Relaxed structures from a DFT study of an N dangling bond (backed by three Ga) near the interface of HfO2 on GaN(0001)

They can include metastable forms and reference structures, such as a clean host or a free molecule. Learned potentials proposed many of the starting structures, and made any amorphous part.

A reaction's end (Ga75H5Hf36N75O73, net moment 1 μB), relaxed in r2SCAN:
264
Lattice="11.4785 0 0 -0.4415 11.47 0 0.3635 -0.1144 23.3649" pbc="T T T"
N 6.732 0.422 0.068
N 5.764 3.395 0.086
N 2.564 3.98 0.108
N 10.978 4.729 0.138
N 4.892 6.383 0.114
N 1.838 7.028 0.134
N 10.255 7.869 0.092
N 0.999 10.254 0.105
N 0.582 1.594 0.172
N 8.954 2.613 0.204
N 7.005 8.64 0.199
N 4.166 9.348 0.201
N 3.673 0.978 0.35
N 8.009 5.647 0.277
N 9.332 10.929 0.332
Ga 4.361 4.578 0.726
Ga 0.558 8.431 0.697
Ga 8.824 9.074 0.715
Ga 8.469 0.809 0.834
Ga 5.399 1.629 0.845
Ga 10.78 2.926 0.823
Ga 7.509 3.823 0.795
Ga 1.263 5.268 0.794
Ga 9.837 6.109 0.826
Ga 5.839 10.079 0.832
Ga 2.801 10.596 0.756
Ga 2.259 2.204 0.89
Ga 6.628 6.871 0.943
Ga 3.557 7.61 0.881
Ga -0.33 11.389 0.976
N 4.441 4.576 2.724
N 0.515 8.392 2.703
N 8.885 9.133 2.72
N 8.468 0.754 2.78
N 5.383 1.539 2.788
N 2.272 2.256 2.827
N 10.685 3.003 2.79
N 7.573 3.817 2.761
N 1.357 5.318 2.759
N 9.778 6.1 2.781
N 6.665 6.858 2.848
N 3.578 7.621 2.812
N 5.827 9.975 2.791
N 2.732 10.666 2.752
N -0.372 11.415 2.876
Ga 6.705 0.269 3.435
Ga 3.614 0.977 3.4
Ga 8.906 2.537 3.41
Ga 5.791 3.331 3.395
Ga 2.694 4.059 3.403
Ga 11.087 4.803 3.416
Ga 8.02 5.592 3.433
Ga 4.888 6.335 3.429
Ga 1.798 7.105 3.397
Ga 10.227 7.893 3.382
Ga 7.133 8.667 3.41
Ga 4.058 9.417 3.4
Ga 0.984 10.138 3.421
Ga 9.317 10.904 3.419
Ga 0.51 1.744 3.464
N 5.805 3.305 5.349
N 6.702 0.235 5.375
N 3.605 0.986 5.354
N 0.5 1.756 5.403
N 8.902 2.524 5.373
N 2.705 4.061 5.363
N 11.092 4.814 5.378
N 8.013 5.591 5.383
N 4.911 6.352 5.375
N 1.814 7.108 5.362
N 10.217 7.882 5.354
N 7.134 8.646 5.368
N 4.049 9.4 5.359
N 0.955 10.155 5.377
N 9.329 10.92 5.371
Ga 8.465 0.734 6.014
Ga 5.372 1.508 5.973
Ga 2.278 2.264 5.982
Ga 10.661 3.038 6.036
Ga 7.575 3.801 5.996
Ga 4.475 4.569 5.99
Ga 1.378 5.328 6.011
Ga 9.781 6.102 6.014
Ga 6.679 6.869 6.01
Ga 3.582 7.625 5.999
Ga 0.495 8.377 6.018
Ga 8.893 9.144 6.027
Ga 5.809 9.916 6.004
Ga 2.724 10.67 5.994
Ga 11.097 11.431 6.001
N 5.384 1.488 7.911
N 2.28 2.263 7.927
N 7.586 3.792 7.947
N 4.488 4.566 7.933
N 2.717 10.669 7.942
N 11.536 -0.023 7.954
N 8.467 0.716 7.968
N 10.671 3.04 8.009
N 1.38 5.326 7.978
N 9.776 6.096 7.978
N 6.676 6.87 7.971
N 3.578 7.62 7.962
N 0.485 8.375 7.978
N 8.892 9.149 7.985
N 5.803 9.905 7.953
Ga 3.618 0.993 8.536
Ga 5.806 3.269 8.533
Ga 2.729 4.041 8.548
Ga 6.691 0.21 8.589
Ga 0.533 1.744 8.599
Ga 8.891 2.496 8.587
Ga 11.094 4.84 8.643
Ga 8.001 5.588 8.585
Ga 4.904 6.349 8.596
Ga 1.818 7.114 8.611
Ga 7.125 8.657 8.642
Ga 4.044 9.403 8.596
Ga 0.941 10.175 8.566
Ga 9.352 10.922 8.645
Ga 10.194 7.875 8.651
N 6.697 0.194 10.535
N 3.642 0.997 10.458
N 5.812 3.248 10.457
N 2.765 4.027 10.484
N 7.976 5.577 10.534
N 0.933 10.187 10.5
N 0.564 1.755 10.574
N 8.891 2.471 10.558
N 4.878 6.348 10.563
N 1.796 7.107 10.595
N 10.182 7.87 10.611
N 7.114 8.672 10.596
N 4.029 9.407 10.551
N 9.374 10.925 10.611
N 11.103 4.848 10.656
Ga 2.372 2.256 11.128
Ga 10.671 3.019 11.078
Ga 7.546 3.773 11.053
Ga 4.527 4.521 11.127
Ga 1.47 5.267 11.141
Ga 6.667 6.885 11.146
Ga 0.464 8.439 11.124
Ga 2.706 10.708 11.082
Ga 8.437 0.658 11.181
Ga 5.393 1.487 11.157
Ga 3.564 7.648 11.191
Ga 11.577 -0.032 11.257
Ga 9.697 6.109 11.302
Ga 5.766 9.934 11.28
Ga 8.876 9.15 11.356
O 10.592 2.792 12.929
O 7.509 3.654 12.918
O 4.822 4.22 12.95
O 2.083 5.253 12.945
H 8.859 9.237 12.906
O 2.505 11.015 12.864
O 5.36 1.288 12.957
O 2.514 2.37 13.018
O 6.411 6.884 12.986
O 0.623 8.618 12.996
O 0.332 0.069 13.127
O 8.298 0.593 13.107
O 9.229 6.216 13.073
O 3.388 7.858 13.075
O 5.622 9.922 13.137
Hf 8.811 2.451 13.905
Hf 1.538 7.032 13.882
Hf 0.701 1.921 13.979
Hf 6.469 5.095 14.088
Hf 3.922 0.82 14.16
Hf 5.137 8.027 14.18
Hf 3.37 4.337 14.349
Hf 1.233 10.185 14.335
O 4.721 6.024 14.621
O 11.442 5.963 14.662
Hf 6.89 11.056 14.655
O 6.834 8.975 14.946
Hf 9.439 6.17 15.009
O 8.924 4.099 15.051
O 1.879 0.801 15.157
O 1.495 3.405 15.174
O 3.085 10.44 15.168
O 10.462 1.831 15.356
O 2.424 5.909 15.417
O 5.568 0.388 15.537
O 7.764 1.696 15.538
O 3.986 2.522 15.461
O 1.46 8.265 15.472
O 7.444 6.337 15.592
O 6.04 4.089 15.774
O -0.147 10.15 15.791
O 8.559 10.689 15.866
O 4.298 8.368 16.109
O 9.709 7.917 16.225
Hf 0.704 4.923 16.308
Hf 7.831 8.775 16.636
Hf 10.711 0.166 16.661
Hf 6.011 2.214 16.694
O 9.998 5.24 16.841
Hf 4.201 10.385 16.846
Hf 9.361 3.124 16.901
Hf 2.523 2.189 17.046
Hf 2.989 7.112 16.996
O 6.255 10.154 17.081
Hf 0.012 8.58 17.175
O 2.445 4.328 17.334
O 4.649 5.84 17.302
Hf 6.673 5.45 17.424
O 0.726 6.569 17.501
O 0.851 1.177 17.554
O 7.535 3.442 17.599
O 11.395 3.565 17.571
O 3.556 0.499 17.72
O 6.86 7.492 17.917
O 2.06 8.886 17.859
O 9.798 1.424 18.028
O 4.432 2.807 18.118
O 10.654 10.197 18.178
O 6.131 0.89 18.319
O 8.224 9.515 18.631
Hf 3.823 4.709 18.794
Hf 10.417 5.646 18.826
O 8.439 5.818 18.777
O 4.442 9.807 18.825
O 3.062 6.698 19.066
O 10.489 7.667 19.108
Hf 6.41 10.533 19.121
Hf 11.523 2.254 19.183
O 2.088 2.779 19.319
O 5.863 4.852 19.256
Hf 4.383 1.115 19.631
O 10.081 3.744 19.603
Hf 7.914 7.574 19.713
Hf 2.872 8.908 19.705
Hf 9.665 10.455 19.924
O 8.359 0.104 20.31
O 11.43 0.545 20.288
O 6.452 8.912 20.429
O 2.38 10.697 20.371
O 5.758 0.026 20.719
O 5.611 2.485 20.682
O 1.321 5.135 20.781
O 1.37 7.901 20.85
O 3.88 4.679 20.948
O 10.048 5.916 21.042
O 9.052 8.731 20.986
O 4.016 7.903 21.113
Hf 6.138 4.407 21.174
O 6.892 6.455 21.179
O 11.175 9.86 21.247
O 2.972 1.494 21.294
O 11.652 2.841 21.284
O 7.945 3.51 21.308
Hf 10.86 7.831 21.293
Hf 2.117 3.339 21.423
Hf 2.639 6.429 21.428
Hf 7.184 1.316 21.452
Hf 1.458 -0.067 21.597
Hf 9.991 3.959 21.63
Hf 5.787 8.025 22.051
H 9.186 1.725 22.178
H 8.261 5.753 22.648
H 3.988 0.968 22.696
H 9.772 10.845 22.682

A reaction's end (Ga75H3Hf36N75O73, net moment 1 μB), relaxed in r2SCAN:
262
Lattice="11.4785 0 0 -0.4415 11.47 0 0.3635 -0.1144 23.3649" pbc="T T T"
N 6.718 0.413 0.072
N 8.955 2.602 0.07
N 5.781 3.362 0.074
N 2.569 3.966 0.106
N 10.986 4.716 0.139
N 4.897 6.367 0.104
N 1.837 7.018 0.12
N 10.258 7.856 0.089
N 1.006 10.243 0.11
N 0.572 1.577 0.176
N 6.997 8.625 0.192
N 4.171 9.337 0.207
N 8.014 5.629 0.261
N 3.674 0.967 0.366
N 9.337 10.908 0.45
Ga 4.374 4.558 0.713
Ga 0.561 8.422 0.693
Ga 8.818 9.056 0.672
Ga 8.485 0.847 0.751
Ga 10.739 2.904 0.809
Ga 7.548 3.782 0.773
Ga 1.267 5.258 0.789
Ga 9.841 6.096 0.82
Ga 5.846 10.071 0.833
Ga 2.805 10.584 0.762
Ga 5.396 1.616 0.872
Ga 2.251 2.192 0.888
Ga 6.631 6.851 0.932
Ga 3.557 7.594 0.874
Ga -0.319 11.374 0.987
N 8.473 0.76 2.739
N 7.58 3.811 2.747
N 4.449 4.567 2.713
N 0.52 8.386 2.699
N 8.888 9.13 2.705
N 5.384 1.534 2.803
N 2.274 2.252 2.826
N 10.684 2.998 2.781
N 1.363 5.312 2.755
N 9.782 6.095 2.774
N 6.669 6.85 2.838
N 3.582 7.613 2.806
N 5.831 9.97 2.789
N 2.737 10.659 2.757
N -0.36 11.411 2.889
Ga 6.717 0.266 3.422
Ga 3.613 0.972 3.405
Ga 8.909 2.532 3.401
Ga 5.802 3.33 3.391
Ga 2.701 4.053 3.398
Ga 11.091 4.796 3.407
Ga 8.024 5.584 3.423
Ga 4.892 6.328 3.421
Ga 1.802 7.098 3.394
Ga 10.232 7.89 3.372
Ga 7.136 8.66 3.399
Ga 4.063 9.409 3.398
Ga 0.992 10.13 3.425
Ga 9.316 10.907 3.397
Ga 0.512 1.746 3.462
N 5.809 3.306 5.347
N 10.22 7.882 5.347
N 6.708 0.234 5.366
N 3.607 0.984 5.357
N 0.502 1.757 5.402
N 8.905 2.522 5.368
N 2.71 4.06 5.36
N 11.096 4.813 5.372
N 8.017 5.589 5.376
N 4.914 6.349 5.37
N 1.817 7.106 5.36
N 7.137 8.643 5.36
N 4.052 9.399 5.358
N 0.959 10.152 5.38
N 9.329 10.921 5.358
Ga 8.469 0.733 6.011
Ga 5.377 1.507 5.967
Ga 2.281 2.264 5.983
Ga 10.663 3.038 6.032
Ga 7.579 3.8 5.993
Ga 4.479 4.568 5.989
Ga 1.381 5.327 6.007
Ga 9.784 6.102 6.007
Ga 6.683 6.867 6.003
Ga 3.585 7.623 5.998
Ga 0.497 8.375 6.017
Ga 8.896 9.146 6.018
Ga 5.814 9.915 5.997
Ga 2.728 10.669 5.996
Ga 11.098 11.431 5.994
N 5.386 1.49 7.909
N 2.282 2.266 7.929
N 7.588 3.795 7.946
N 4.49 4.569 7.934
N 5.806 9.908 7.948
N 2.719 10.673 7.945
N 11.537 -0.021 7.95
N 8.47 0.72 7.965
N 10.672 3.044 8.006
N 1.382 5.329 7.977
N 9.778 6.1 7.974
N 6.677 6.872 7.967
N 3.58 7.622 7.962
N 0.487 8.378 7.977
N 8.894 9.152 7.979
Ga 3.621 0.997 8.539
Ga 5.808 3.271 8.533
Ga 2.729 4.045 8.55
Ga 6.693 0.213 8.585
Ga 0.534 1.746 8.598
Ga 8.894 2.501 8.584
Ga 11.095 4.844 8.641
Ga 8.003 5.592 8.584
Ga 4.907 6.352 8.596
Ga 1.82 7.117 8.611
Ga 10.196 7.878 8.649
Ga 7.128 8.659 8.636
Ga 4.046 9.406 8.596
Ga 0.942 10.179 8.566
Ga 9.355 10.924 8.642
N 6.699 0.2 10.533
N 3.642 1.006 10.464
N 5.813 3.252 10.459
N 2.763 4.035 10.488
N 7.977 5.585 10.535
N 0.934 10.195 10.503
N 0.564 1.761 10.574
N 8.892 2.48 10.556
N 4.878 6.354 10.564
N 1.796 7.116 10.597
N 10.183 7.878 10.61
N 7.116 8.677 10.591
N 4.029 9.414 10.553
N 9.377 10.931 10.609
N 11.102 4.855 10.656
Ga 2.368 2.264 11.134
Ga 10.672 3.026 11.079
Ga 7.547 3.781 11.053
Ga 4.526 4.526 11.124
Ga 1.467 5.277 11.144
Ga 6.667 6.893 11.148
Ga 0.465 8.447 11.128
Ga 2.706 10.715 11.088
Ga 8.441 0.667 11.173
Ga 5.395 1.49 11.163
Ga 3.565 7.655 11.196
Ga 11.578 -0.024 11.263
Ga 9.698 6.117 11.305
Ga 5.77 9.939 11.273
Ga 8.876 9.157 11.353
O 10.593 2.802 12.931
O 7.509 3.671 12.921
O 4.809 4.224 12.948
H 8.852 9.246 12.904
O 2.494 11.028 12.869
O 5.366 1.28 12.966
O 2.501 2.389 13.027
O 2.067 5.268 12.953
O 6.409 6.9 12.989
O 0.619 8.633 13.003
O 0.324 0.083 13.136
O 8.304 0.609 13.096
O 9.238 6.235 13.078
O 3.387 7.872 13.081
O 5.635 9.928 13.132
Hf 8.81 2.47 13.909
Hf 1.533 7.051 13.894
Hf 0.691 1.935 13.995
Hf 6.453 5.103 14.089
Hf 3.914 0.83 14.167
Hf 5.137 8.04 14.187
Hf 3.355 4.351 14.345
Hf 1.223 10.201 14.35
O 4.707 6.036 14.615
Hf 6.875 11.089 14.629
O 11.436 5.988 14.682
Hf 9.427 6.195 15.017
O 6.812 9.011 14.981
O 8.945 4.11 15.056
O 1.877 0.813 15.161
O 1.482 3.417 15.206
O 3.08 10.452 15.169
O 10.456 1.845 15.376
O 2.418 5.92 15.432
O 5.561 0.394 15.547
O 7.742 1.707 15.515
O 3.977 2.541 15.453
O 1.452 8.283 15.483
O 7.43 6.326 15.574
O 6.03 4.1 15.776
O 11.329 10.171 15.823
O 8.542 10.735 15.872
O 4.292 8.385 16.117
O 9.69 7.95 16.235
Hf 0.694 4.958 16.331
Hf 10.701 0.181 16.695
Hf 6.005 2.229 16.7
Hf 7.832 8.857 16.662
Hf 9.367 3.148 16.91
O 9.982 5.266 16.857
Hf 4.191 10.398 16.857
Hf 2.517 2.22 17.038
Hf 2.977 7.142 17.004
O 6.235 10.179 17.136
Hf -0.014 8.601 17.204
O 4.651 5.865 17.305
O 2.421 4.354 17.372
Hf 6.677 5.467 17.418
O 0.716 6.603 17.52
O 0.839 1.209 17.551
O 7.536 3.455 17.587
O 11.386 3.615 17.622
O 3.546 0.523 17.703
O 6.895 7.512 17.904
O 2.05 8.916 17.865
O 9.796 1.448 18.051
O 4.428 2.842 18.094
O 10.625 10.213 18.224
O 6.11 0.932 18.351
O 8.198 9.59 18.677
Hf 3.826 4.742 18.797
O 8.421 5.804 18.813
O 4.422 9.844 18.848
Hf 10.398 5.624 18.864
O 3.072 6.735 19.068
O 10.418 7.659 19.12
Hf 11.53 2.263 19.196
O 5.867 4.862 19.248
Hf 6.375 10.582 19.164
O 2.154 2.696 19.322
Hf 4.303 1.17 19.619
O 10.061 3.719 19.637
Hf 7.918 7.597 19.706
Hf 2.846 8.951 19.717
Hf 9.628 10.496 19.997
O 11.393 0.576 20.322
O 8.341 0.185 20.435
O 6.435 8.929 20.436
O 2.319 10.736 20.353
O 5.689 0.072 20.741
O 5.526 2.525 20.689
O 1.361 5.117 20.69
O 1.337 7.906 20.829
O 3.898 4.717 20.955
O 9.027 8.743 21.013
O 10.067 5.9 21.07
O 3.99 7.934 21.124
Hf 6.149 4.427 21.159
O 6.895 6.467 21.168
O 2.953 1.491 21.35
O 11.68 2.864 21.288
O 7.922 3.427 21.267
Hf 10.833 7.841 21.297
O 11.149 9.875 21.282
Hf 2.147 3.35 21.429
Hf 2.622 6.447 21.397
Hf 7.067 1.351 21.495
Hf 1.42 -0.045 21.631
Hf 9.985 3.925 21.666
Hf 5.777 8.026 22.049
H 8.278 5.753 22.635
H 3.989 0.954 22.712

A reaction's end (Ga75H5Hf36N75O73, net moment 1 μB), relaxed in HSE06:
264
Lattice="11.4785 0 0 -0.4415 11.47 0 0.3635 -0.1144 23.3649" pbc="T T T"
N 6.727 0.425 0.084
N 8.942 2.609 0.116
N 5.772 3.391 0.09
N 2.569 3.985 0.135
N 4.889 6.391 0.13
N 10.261 7.866 0.09
N 1.002 10.256 0.115
N 0.581 1.609 0.195
N 10.976 4.721 0.167
N 1.843 7.031 0.163
N 7 8.632 0.206
N 4.171 9.348 0.215
N 8.009 5.642 0.278
N 3.665 0.987 0.358
N 9.323 10.92 0.546
Ga 4.37 4.578 0.732
Ga 0.558 8.434 0.706
Ga 8.821 9.053 0.694
Ga 8.459 0.873 0.84
Ga 10.728 2.917 0.838
Ga 7.54 3.799 0.792
Ga 1.26 5.267 0.814
Ga 9.836 6.109 0.831
Ga 5.845 10.079 0.842
Ga 2.805 10.601 0.764
Ga 5.391 1.634 0.864
Ga 2.253 2.212 0.915
Ga 3.56 7.617 0.902
Ga 6.629 6.86 0.952
Ga -0.302 11.403 0.995
N 4.445 4.583 2.731
N 0.516 8.4 2.711
N 8.886 9.138 2.722
N 8.459 0.78 2.795
N 5.379 1.547 2.8
N 2.274 2.265 2.846
N 10.678 3.009 2.806
N 7.573 3.826 2.765
N 1.357 5.324 2.775
N 9.779 6.108 2.785
N 3.581 7.628 2.828
N 5.829 9.983 2.797
N 2.736 10.673 2.759
N 6.666 6.864 2.854
N -0.358 11.427 2.899
Ga 6.703 0.278 3.441
Ga 3.613 0.984 3.411
Ga 8.902 2.553 3.429
Ga 5.796 3.341 3.398
Ga 2.699 4.068 3.411
Ga 11.085 4.809 3.42
Ga 8.021 5.598 3.435
Ga 4.89 6.341 3.435
Ga 1.799 7.112 3.403
Ga 10.23 7.901 3.384
Ga 7.133 8.674 3.41
Ga 4.062 9.424 3.407
Ga 0.99 10.144 3.43
Ga 9.317 10.92 3.406
Ga 0.509 1.758 3.476
N 6.701 0.242 5.38
N 3.606 0.993 5.362
N 0.5 1.767 5.413
N 8.901 2.535 5.388
N 5.806 3.314 5.354
N 2.708 4.07 5.37
N 11.092 4.823 5.383
N 8.014 5.599 5.385
N 4.913 6.359 5.38
N 1.815 7.116 5.367
N 10.219 7.891 5.356
N 7.135 8.654 5.368
N 4.051 9.409 5.364
N 0.959 10.161 5.384
N 9.329 10.93 5.365
Ga 8.466 0.741 6.012
Ga 5.374 1.517 5.975
Ga 2.28 2.273 5.985
Ga 10.662 3.048 6.04
Ga 7.574 3.811 6.001
Ga 4.477 4.577 5.993
Ga 1.378 5.337 6.01
Ga 9.781 6.111 6.013
Ga 6.681 6.877 6.009
Ga 3.584 7.633 6
Ga 0.496 8.385 6.018
Ga 8.894 9.155 6.021
Ga 5.811 9.923 6.004
Ga 2.727 10.678 5.998
Ga 11.097 11.439 5.995
N 11.537 -0.016 7.949
N 5.386 1.497 7.913
N 2.282 2.271 7.929
N 4.49 4.574 7.935
N 2.72 10.678 7.944
N 8.468 0.725 7.967
N 10.671 3.049 8.011
N 7.585 3.802 7.951
N 1.38 5.336 7.977
N 9.776 6.105 7.975
N 6.677 6.878 7.97
N 3.58 7.628 7.962
N 0.487 8.384 7.976
N 8.892 9.158 7.979
N 5.805 9.912 7.952
Ga 3.62 1.002 8.535
Ga 5.806 3.277 8.533
Ga 2.729 4.051 8.543
Ga 6.692 0.217 8.582
Ga 0.533 1.751 8.591
Ga 8.891 2.506 8.582
Ga 11.094 4.85 8.637
Ga 8.002 5.598 8.583
Ga 4.907 6.358 8.594
Ga 1.82 7.123 8.605
Ga 10.196 7.885 8.642
Ga 7.127 8.663 8.635
Ga 4.046 9.41 8.595
Ga 0.942 10.184 8.559
Ga 9.355 10.93 8.635
N 6.699 0.198 10.527
N 3.642 1.007 10.457
N 5.813 3.255 10.457
N 2.762 4.037 10.478
N 7.977 5.587 10.531
N 4.031 9.415 10.55
N 0.936 10.197 10.493
N 0.565 1.763 10.564
N 8.89 2.481 10.553
N 11.103 4.856 10.646
N 4.879 6.355 10.56
N 1.798 7.118 10.587
N 10.188 7.881 10.599
N 7.115 8.675 10.589
N 9.379 10.935 10.6
Ga 7.546 3.784 11.049
Ga 2.369 2.267 11.118
Ga 10.672 3.027 11.063
Ga 4.524 4.528 11.115
Ga 1.466 5.279 11.127
Ga 6.667 6.891 11.146
Ga 0.469 8.45 11.113
Ga 2.707 10.717 11.075
Ga 11.58 -0.022 11.246
Ga 8.44 0.665 11.162
Ga 5.396 1.491 11.151
Ga 3.565 7.655 11.189
Ga 9.701 6.122 11.29
Ga 8.879 9.158 11.336
Ga 5.771 9.938 11.269
O 10.595 2.784 12.912
O 7.507 3.671 12.916
O 4.794 4.222 12.941
O 2.056 5.27 12.938
H 8.858 9.251 12.892
O 2.506 11.019 12.859
O 5.371 1.271 12.951
O 2.498 2.386 13.008
O 6.402 6.878 12.988
O 0.635 8.629 12.984
O 0.338 0.075 13.117
O 8.305 0.6 13.087
O 9.257 6.245 13.06
O 3.394 7.859 13.074
O 5.646 9.915 13.13
Hf 8.813 2.46 13.886
Hf 1.532 7.047 13.884
Hf 0.694 1.924 13.97
Hf 6.431 5.084 14.09
Hf 3.928 0.813 14.152
Hf 5.14 8.025 14.185
Hf 3.334 4.342 14.328
Hf 1.232 10.197 14.329
O 4.7 6.023 14.618
Hf 6.885 11.069 14.619
O 11.434 5.988 14.674
O 8.973 4.095 15.03
Hf 9.422 6.191 14.996
O 6.82 8.994 14.978
O 1.895 0.816 15.142
O 1.473 3.415 15.169
O 3.087 10.449 15.163
O 10.458 1.829 15.346
O 3.983 2.52 15.429
O 2.409 5.916 15.411
O 5.574 0.377 15.54
O 7.75 1.707 15.504
O 1.439 8.288 15.463
O 7.426 6.287 15.564
O 6.017 4.08 15.782
O -0.139 10.179 15.797
O 8.545 10.727 15.868
O 4.284 8.365 16.11
O 9.694 7.944 16.211
Hf 0.689 4.947 16.308
Hf 10.714 0.183 16.679
Hf 6.022 2.212 16.695
Hf 7.844 8.851 16.662
O 9.957 5.275 16.837
Hf 9.361 3.138 16.875
Hf 4.196 10.374 16.853
Hf 2.545 2.192 16.99
Hf 2.986 7.095 17.008
O 6.242 10.154 17.131
Hf 0.006 8.585 17.157
O 2.44 4.313 17.305
O 4.639 5.841 17.328
Hf 6.662 5.454 17.422
O 0.849 1.252 17.521
O 0.734 6.586 17.484
O 7.536 3.439 17.574
O 11.343 3.64 17.611
O 3.531 0.486 17.717
O 6.916 7.494 17.901
O 2.065 8.869 17.865
O 9.808 1.455 18.02
O 4.401 2.783 18.1
O 10.624 10.189 18.173
O 6.105 0.892 18.335
O 8.216 9.557 18.674
Hf 3.793 4.676 18.809
Hf 10.354 5.608 18.836
O 8.391 5.78 18.818
O 4.43 9.817 18.84
O 3.04 6.664 19.08
O 10.445 7.628 19.111
Hf 11.54 2.293 19.181
O 5.84 4.805 19.244
Hf 6.395 10.544 19.154
O 2.075 2.891 19.368
Hf 4.351 1.088 19.62
O 10.074 3.733 19.657
Hf 7.923 7.581 19.721
Hf 2.868 8.881 19.715
Hf 9.67 10.483 19.957
O 11.533 0.527 20.179
O 8.34 0.179 20.348
O 6.456 8.902 20.439
O 2.416 10.678 20.389
O 5.733 0.027 20.738
O 5.557 2.47 20.699
O 1.299 5.13 20.923
O 1.38 7.879 20.862
O 3.882 4.677 20.961
O 9.063 8.744 20.993
Hf 6.146 4.385 21.15
O 10.025 5.909 21.063
O 4.02 7.896 21.119
O 6.88 6.441 21.177
O 11.207 9.842 21.201
O 2.939 1.48 21.277
O 11.617 2.793 21.306
O 7.931 3.397 21.282
Hf 10.862 7.815 21.281
Hf 7.105 1.321 21.478
Hf 2.083 3.33 21.474
Hf 2.653 6.415 21.468
Hf 1.473 -0.088 21.581
Hf 9.987 3.939 21.681
H 10.151 0.597 21.837
Hf 5.785 8.011 22.063
H 10.079 -0.015 22.289
H 3.97 0.982 22.707
H 8.265 5.762 22.653
